Relaxed point defects in InN (R3m)

Each is one defect in a periodic cell, named by the atoms that it adds and removes. Nearby atoms may have rearranged, and its site needn't be the most stable one. Unless it was free, the lattice is the bulk crystal's, which may come from another functional.

N in place of one In atom (In26N28, charge +3, atomic moments summing to 0.6 μB), loosely relaxed in r2SCAN+rVV10:
54
Lattice="-1.7663 -5.099 8.5871 -3.5327 -4.0792 -8.5871 5.299 -9.1782 0" pbc="T T T"
In -1.794 -7.153 -8.504
N 1.832 -13.223 -6.448
N 0.001 -10.279 -6.289
N -1.819 -7.127 -6.304
In -1.763 -9.195 -5.661
In -3.556 -6.013 -5.679
In 0.085 -12.336 -5.641
N -1.455 -2.872 -3.729
N 1.78 -9.206 -3.603
N -0.001 -6.11 -3.603
N -1.726 -9.18 -3.497
N 1.549 -14.774 -3.345
N 0.316 -12.693 -3.322
In 3.561 -10.118 -2.866
In 0.064 -4.103 -2.865
In 0.083 -10.212 -2.821
In 1.71 -7.185 -2.834
In -1.722 -7.09 -2.845
N 1.153 -13.603 -2.692
N 1.453 -13.438 -1.381
N -0.046 -16.339 -0.694
N -3.519 -10.241 -0.677
N 0.041 -10.232 -0.7
N 3.528 -10.2 -0.72
N -1.759 -7.152 -0.726
N 1.753 -7.181 -0.684
N -0.002 -4.125 -0.71
N -1.832 -13.34 -0.634
In -0.065 -12.264 -0.094
In -3.542 -6.167 -0.123
In -5.271 -9.2 -0.013
In -1.742 -9.202 -0.036
In 0.003 -6.156 0.031
In -1.627 -2.993 -0.005
In 1.78 -9.195 0.059
In 3.492 -6.197 0.109
N 1.8 -15.22 2.026
N 0.008 -12.277 2.06
N -1.696 -9.18 2.119
N 3.54 -12.206 2.151
N 1.826 -9.19 2.228
N 0.023 -6.121 2.179
In -3.459 -8.111 2.725
In 0.02 -14.292 2.825
In -1.745 -11.213 2.822
In 1.728 -11.242 2.841
In -1.735 -5.083 2.831
In 0.045 -8.157 2.868
N 1.693 -11.266 4.999
N 0.068 -8.143 5.031
N -1.699 -5.039 5.001
In 3.41 -12.24 5.766
In 1.665 -9.302 5.811
In 0.021 -6.119 5.754

N in place of one In atom (In26N28, charge +1, atomic moments summing to 0.7 μB), loosely relaxed in r2SCAN+rVV10:
54
Lattice="-1.7663 -5.099 8.5871 -3.5327 -4.0792 -8.5871 5.299 -9.1782 0" pbc="T T T"
N 1.852 -13.233 -6.438
N 0.008 -10.282 -6.284
N -1.811 -7.13 -6.32
In -1.753 -9.193 -5.654
In -3.562 -6.027 -5.675
In 0.12 -12.339 -5.601
N 1.804 -9.192 -3.595
N 0.002 -6.09 -3.601
N -1.649 -2.976 -3.63
N -1.699 -9.166 -3.489
N 1.483 -14.799 -3.285
N 0.329 -12.67 -3.276
In 3.598 -10.199 -2.922
In -1.759 -7.04 -2.864
In 0.008 -4.031 -2.919
In 0.122 -10.248 -2.827
In 1.704 -7.175 -2.843
N 1.167 -13.596 -2.645
N 1.519 -13.405 -1.334
N -0.056 -16.355 -0.672
N -3.517 -10.239 -0.689
N 0.046 -10.233 -0.694
N 3.538 -10.198 -0.746
N 1.75 -7.179 -0.685
N -1.77 -7.144 -0.732
N 0.001 -4.12 -0.74
N -1.831 -13.339 -0.636
In -0.053 -12.277 -0.093
In -3.558 -6.16 -0.107
In -1.73 -3.052 -0.15
In -1.743 -9.195 -0.039
In 1.804 -9.2 0.046
In -0.001 -6.139 0.006
In 0.02 -0.043 0.005
In 3.49 -6.193 0.113
In 1.722 -3.08 0.065
N 1.802 -15.232 2.041
N 0.01 -12.272 2.064
N 3.539 -12.21 2.07
N -1.699 -9.174 2.114
N 1.85 -9.181 2.224
N 0.033 -6.118 2.164
In 0.03 -14.291 2.837
In -1.745 -11.206 2.828
In 1.749 -11.245 2.831
In -1.731 -5.072 2.815
In 0.052 -8.159 2.862
In -3.446 -8.113 2.86
N 1.687 -11.259 4.991
N 0.099 -8.136 5.021
N -1.675 -5.008 4.985
In 0.033 -6.109 5.737
In 3.399 -12.234 5.786
In 1.7 -9.284 5.798

N in place of one In atom (In26N28, charge -1, atomic moments summing to 0.7 μB), loosely relaxed in r2SCAN+rVV10:
54
Lattice="-1.7663 -5.099 8.5871 -3.5327 -4.0792 -8.5871 5.299 -9.1782 0" pbc="T T T"
N 1.85 -13.252 -6.41
N -1.803 -7.135 -6.35
N 0.005 -10.281 -6.293
In -1.752 -9.187 -5.655
In 0.13 -12.331 -5.557
In -3.56 -6.059 -5.634
N 1.797 -9.196 -3.588
N -0.019 -6.097 -3.602
N -1.616 -2.955 -3.632
N -1.693 -9.172 -3.491
N 1.481 -14.807 -3.232
N 0.337 -12.648 -3.242
In 3.604 -10.182 -2.917
In -1.82 -7.024 -2.887
In 0.024 -4.036 -2.925
In 0.118 -10.294 -2.838
In 1.688 -7.175 -2.85
N 1.301 -13.521 -2.655
N 1.584 -13.354 -1.275
N -0.012 -4.111 -0.75
N -0.072 -16.369 -0.656
N -3.524 -10.234 -0.696
N 0.043 -10.239 -0.693
N 3.54 -10.2 -0.744
N 1.732 -7.182 -0.687
N -1.787 -7.14 -0.74
N -1.838 -13.341 -0.643
In -1.816 -3.096 -0.213
In 1.721 -15.317 -0.112
In -0.048 -12.296 -0.089
In -1.745 -9.193 -0.052
In 1.804 -9.208 0.046
In -0.019 -6.129 -0.003
In 0.01 -0.057 0.03
In 3.477 -6.191 0.111
In 1.71 -3.084 0.05
N 1.794 -15.241 2.047
N 3.538 -12.215 2.036
N 0.007 -12.271 2.075
N -1.697 -9.176 2.107
N 1.862 -9.179 2.227
N 0.03 -6.119 2.159
In 0.025 -14.293 2.842
In 1.762 -11.253 2.824
In -1.751 -11.212 2.823
In -1.735 -5.064 2.808
In 0.06 -8.161 2.859
In -3.443 -8.116 2.865
N 1.672 -11.266 4.986
N 0.114 -8.145 5.015
N -1.677 -5.005 4.979
In 0.033 -6.11 5.727
In 3.412 -12.219 5.787
In 1.748 -9.278 5.785

N in place of one In atom (In26N28, charge -3, atomic moments summing to 0.7 μB), loosely relaxed in r2SCAN+rVV10:
54
Lattice="-1.7663 -5.099 8.5871 -3.5327 -4.0792 -8.5871 5.299 -9.1782 0" pbc="T T T"
N 1.841 -13.296 -6.478
N -0.055 -10.224 -6.412
N -1.807 -7.14 -6.435
In -1.889 -9.146 -5.753
In -3.592 -6.06 -5.75
N -0.212 -11.387 -5.665
N -1.794 -9.209 -3.609
N 1.747 -9.229 -3.639
N -3.56 -6.163 -3.582
N -0.025 -6.163 -3.617
N -1.779 -3.084 -3.567
In 1.77 -13.303 -2.871
In -0.012 -10.228 -2.892
In -1.795 -7.173 -2.896
In 1.734 -7.205 -2.899
In -0.019 -4.117 -2.897
In 3.487 -10.229 -2.838
N -0.041 -12.299 -2.683
N -0.028 -16.369 -0.752
N -1.886 -13.422 -0.675
N 1.859 -13.366 -0.68
N -3.517 -10.256 -0.744
N 3.516 -10.231 -0.685
N 0.031 -10.133 -0.697
N 1.712 -7.261 -0.741
N -1.794 -7.198 -0.74
N -0.019 -4.135 -0.728
In -0.021 -12.297 -0.31
In -1.754 -9.229 0.002
In 3.462 -6.261 -0.028
In -3.553 -6.188 -0.015
In -0.022 -6.184 -0.035
In -1.769 -3.101 0.029
In 1.743 -3.112 -0.014
In 0.007 -0.05 0.019
In 1.786 -9.243 0.253
N -0.043 -12.318 1.981
N 1.752 -15.355 2.144
N -0.051 -6.169 2.135
N 3.491 -12.253 2.194
N -1.742 -9.189 2.165
N 2.477 -8.195 2.539
In 1.689 -11.059 2.688
In 0.019 -14.276 2.798
In -1.741 -11.259 2.782
In 0.127 -8.257 2.823
In -3.557 -8.216 2.85
In -1.814 -5.125 2.851
N 1.71 -11.285 4.912
N -0.02 -8.199 4.99
N -1.798 -5.148 5.016
In 3.481 -12.263 5.661
In 1.715 -9.271 5.698
In -0.018 -6.167 5.697

In in place of one N atom (In28N26, charge +2), loosely relaxed in r2SCAN+rVV10:
54
Lattice="-1.7663 -5.099 8.5871 -3.5327 -4.0792 -8.5871 5.299 -9.1782 0" pbc="T T T"
In 1.765 -13.264 -8.486
N -0.021 -10.086 -6.5
N -1.717 -7.137 -6.406
N 1.711 -13.227 -6.208
In -0.234 -12.105 -5.998
In -1.791 -9.168 -5.708
In -3.44 -6.201 -5.667
In 1.442 -13.062 -3.859
N -0.327 -12.052 -3.808
N -1.852 -9.147 -3.558
N 0.015 -6.125 -3.569
N 1.738 -9.197 -3.51
N -3.527 -5.997 -3.425
N -1.858 -3.123 -3.438
In -0.077 -10.149 -2.865
In -1.71 -7.177 -2.859
In 0.065 -4.106 -2.854
In 3.504 -10.197 -2.81
In 1.77 -7.145 -2.846
In -2.559 -4.637 -1.606
N -1.717 -13.216 -0.735
N -0.024 -10.283 -0.729
N -1.802 -7.142 -0.664
N 1.733 -7.138 -0.688
N 0.026 -4.061 -0.664
N -0.065 -16.348 -0.636
N -3.562 -10.182 -0.634
N 3.523 -10.157 -0.636
In 1.678 -9.191 -0.057
In 0.118 -12.33 -0.012
In -3.452 -12.224 0.024
In -1.746 -9.243 0.017
In -0.003 -6.122 0.048
In -3.63 -6.399 0.258
In -1.525 -2.861 0.257
N 1.658 -9.223 2.09
N 0.063 -12.276 2.154
N -1.739 -9.219 2.171
N -0.019 -6.108 2.192
N 1.766 -15.322 2.329
N 3.559 -12.229 2.328
In -0.028 -14.274 2.925
In -1.691 -11.258 2.86
In 1.75 -11.203 2.924
In -3.412 -8.195 2.914
In -0.02 -8.142 2.877
In -1.753 -5.112 2.96
N -0.069 -8.099 5.024
N 1.763 -11.189 5.075
N -1.81 -5.073 5.099
In 1.681 -9.14 5.72
In 3.513 -12.212 5.78
In -0.052 -6.089 5.791
In 1.711 -11.15 8.528

In in place of one N atom (In28N26, charge +4), loosely relaxed in r2SCAN+rVV10:
54
Lattice="-1.7663 -5.099 8.5871 -3.5327 -4.0792 -8.5871 5.299 -9.1782 0" pbc="T T T"
In -3.498 -4.104 -8.517
N -1.655 -7.178 -6.494
N 0.034 -10.196 -6.396
N 1.835 -13.299 -6.236
In -3.507 -6.337 -5.873
In -0.024 -12.211 -5.767
In -1.758 -9.201 -5.734
In 1.982 -13.418 -3.844
N -3.53 -6.285 -3.689
N -1.64 -3.001 -3.688
N -1.803 -9.176 -3.573
N 1.786 -9.184 -3.494
N 0.137 -12.261 -3.418
N -0.03 -6.105 -3.406
In 3.561 -10.183 -2.85
In -0.039 -10.092 -2.946
In -1.78 -7.166 -2.829
In 1.784 -7.129 -2.845
In 0.038 -4.053 -2.84
In 1.149 -12.385 -1.404
N 0.002 -16.346 -0.682
N -1.767 -13.296 -0.683
N 0.09 -10.42 -0.714
N -3.525 -10.215 -0.692
N 3.557 -10.228 -0.674
N -1.76 -7.163 -0.685
N 1.771 -7.193 -0.681
N -0.028 -4.139 -0.697
In 1.692 -3.083 -0.065
In -1.755 -9.202 -0.046
In 1.787 -9.201 0.037
In -3.535 -6.212 -0.009
In 0.022 -6.17 0.015
In 3.519 -6.17 0.022
In -1.654 -3.056 0.059
In -0.673 -12.062 0.59
N 1.778 -15.218 2.098
N 3.473 -12.288 2.148
N -1.66 -9.235 2.107
N 1.793 -9.198 2.196
N 0.01 -6.128 2.17
N -0.045 -12.215 2.514
In -3.343 -8.07 2.702
In 0.026 -14.321 2.948
In 1.799 -11.204 2.943
In 0.046 -8.153 2.894
In -1.74 -5.126 2.896
In -1.872 -11.143 3.094
N -1.772 -5.1 5.033
N 1.787 -11.203 5.084
N 0.046 -8.155 5.053
In 3.519 -12.259 5.732
In 1.78 -9.186 5.735
In -0.026 -6.113 5.722

In in place of one N atom (In28N26, charge -2), loosely relaxed in r2SCAN+rVV10:
54
Lattice="-1.7663 -5.099 8.5871 -3.5327 -4.0792 -8.5871 5.299 -9.1782 0" pbc="T T T"
In 1.759 -13.255 -8.56
N -0.088 -9.942 -6.646
N 1.606 -13.163 -6.354
N -1.824 -7.036 -6.377
In -1.831 -9.081 -5.714
In -3.554 -6.02 -5.576
In 0.433 -12.468 -3.994
N -1.779 -9.174 -3.574
N 1.829 -9.098 -3.514
N 0.005 -6.12 -3.5
N -3.409 -6.245 -3.441
N -1.6 -3.106 -3.44
In 0.022 -10.128 -2.922
In 3.538 -10.235 -2.846
In -1.686 -7.223 -2.759
In 1.76 -7.125 -2.826
In 0.115 -4.102 -2.76
In 2.145 -13.482 -2.451
N -1.769 -13.158 -0.775
N -0.093 -10.25 -0.774
N 0.02 -16.309 -0.673
N -3.557 -10.188 -0.689
N 3.535 -10.223 -0.673
N 1.782 -7.149 -0.66
N -1.731 -7.174 -0.601
N 0.046 -4.098 -0.602
N 1.888 -13.331 -0.359
In 1.682 -9.257 -0.188
In 0.03 -12.259 0.014
In -3.501 -12.203 0.06
In -1.786 -9.227 0.061
In 0.026 -6.137 0.078
In -3.513 -6.227 0.175
In -1.664 -3.027 0.173
N 1.492 -9.237 1.934
N -0.027 -12.225 2.189
N -1.882 -9.18 2.211
In 3.142 -7.943 2.238
N -0.046 -6.092 2.223
N 1.727 -15.328 2.317
N 3.541 -12.189 2.316
In -0.065 -14.276 2.91
In -1.781 -11.209 2.923
In 1.732 -11.168 2.906
In -0.116 -8.15 2.874
In -1.811 -5.074 2.947
In -3.626 -8.189 3.011
N -0.004 -8.153 5.013
N 1.739 -11.302 5.069
N -1.759 -5.107 5.092
In 3.57 -12.228 5.741
In 1.733 -9.224 5.661
In 0.018 -6.13 5.74
In 1.791 -11.109 8.404

In in place of one N atom (In28N26, charge +3, atomic moments summing to 0.7 μB), loosely relaxed in r2SCAN+rVV10:
54
Lattice="-1.7663 -5.099 8.5871 -3.5327 -4.0792 -8.5871 5.299 -9.1782 0" pbc="T T T"
In 1.766 -13.264 -8.48
N -0.016 -10.086 -6.501
N -1.728 -7.142 -6.418
N 1.713 -13.228 -6.2
In -0.237 -12.103 -5.998
In -1.789 -9.172 -5.713
In -3.439 -6.199 -5.657
In 1.432 -13.057 -3.868
N -0.331 -12.049 -3.806
N -1.851 -9.152 -3.563
N 0.021 -6.13 -3.577
N 1.748 -9.203 -3.512
N -3.511 -5.98 -3.397
N -1.866 -3.151 -3.402
In -0.072 -10.145 -2.879
In -1.699 -7.188 -2.878
In 1.782 -7.151 -2.853
In 0.08 -4.111 -2.872
In 3.509 -10.205 -2.802
In -2.586 -4.631 -1.597
N -1.742 -13.222 -0.744
N -0.024 -10.249 -0.742
N -1.788 -7.108 -0.687
N 1.748 -7.138 -0.698
N -0.02 -4.085 -0.684
N -0.044 -16.344 -0.629
N -3.563 -10.183 -0.636
N 3.531 -10.163 -0.631
In 1.692 -9.185 -0.059
In 0.02 -12.261 0.008
In -3.485 -12.228 0.01
In -1.755 -9.222 0.006
In 0.018 -6.133 0.057
In -3.608 -6.426 0.276
In -1.524 -2.858 0.271
N 1.66 -9.226 2.086
N 0.063 -12.276 2.157
N -1.74 -9.212 2.162
N -0.017 -6.11 2.193
N 1.774 -15.333 2.342
N 3.565 -12.233 2.338
In -1.704 -11.254 2.85
In -0.024 -14.282 2.925
In 1.757 -11.2 2.924
In -3.411 -8.204 2.93
In -0.015 -8.144 2.873
In -1.746 -5.114 2.97
N -0.063 -8.097 5.021
N 1.774 -11.192 5.075
N -1.811 -5.073 5.108
In 1.684 -9.145 5.708
In 3.523 -12.213 5.788
In -0.051 -6.09 5.787
In 1.723 -11.159 8.528

In in place of one N atom (In28N26, charge -1, atomic moments summing to 0.7 μB), loosely relaxed in r2SCAN+rVV10:
54
Lattice="-1.7663 -5.099 8.5871 -3.5327 -4.0792 -8.5871 5.299 -9.1782 0" pbc="T T T"
In -1.765 -7.105 -8.507
N 1.807 -13.281 -6.583
N -0.025 -10.106 -6.555
N -1.788 -7.096 -6.368
In -0.038 -12.221 -6.162
In -1.77 -9.157 -5.745
In -3.517 -6.033 -5.629
In 0.162 -12.32 -3.617
N -1.84 -9.101 -3.602
N 1.768 -9.125 -3.556
N -3.468 -6.168 -3.494
N -0.008 -6.115 -3.523
N -1.671 -3.085 -3.497
In 3.503 -10.229 -2.873
In 1.751 -7.124 -2.853
In -0.08 -9.911 -2.759
In -1.751 -7.148 -2.795
In 0.025 -4.09 -2.792
In 2.128 -13.449 -2.478
N -3.495 -10.227 -0.753
N 0.021 -16.307 -0.713
N 3.531 -10.229 -0.713
N 1.761 -7.141 -0.708
N -1.806 -13.231 -0.642
N -0.049 -10.186 -0.645
N -1.749 -7.168 -0.637
N 0.029 -4.089 -0.634
N 1.9 -13.339 -0.349
In 1.749 -9.206 -0.086
In 0.034 -12.263 -0.038
In -1.803 -9.204 0.079
In 0.009 -6.13 0.051
In -3.522 -6.222 0.161
In -1.675 -3.023 0.164
N 1.668 -9.206 2.027
N -0.014 -12.23 2.158
N -1.816 -9.182 2.217
N -0.025 -6.106 2.204
N 1.742 -15.341 2.308
N 3.559 -12.195 2.312
In -0.023 -8.167 2.846
In -0.042 -14.273 2.865
In -1.766 -11.218 2.897
In 1.74 -11.185 2.867
In -1.788 -5.088 2.93
In -3.601 -8.214 2.96
N 1.724 -11.235 5.034
N -0.099 -8.135 4.986
N -1.795 -5.079 5.084
In 3.545 -12.191 5.714
In -0.002 -6.12 5.693
In 1.498 -9.235 5.825
In 1.777 -11.197 8.504
In -1.731 -5.124 8.453
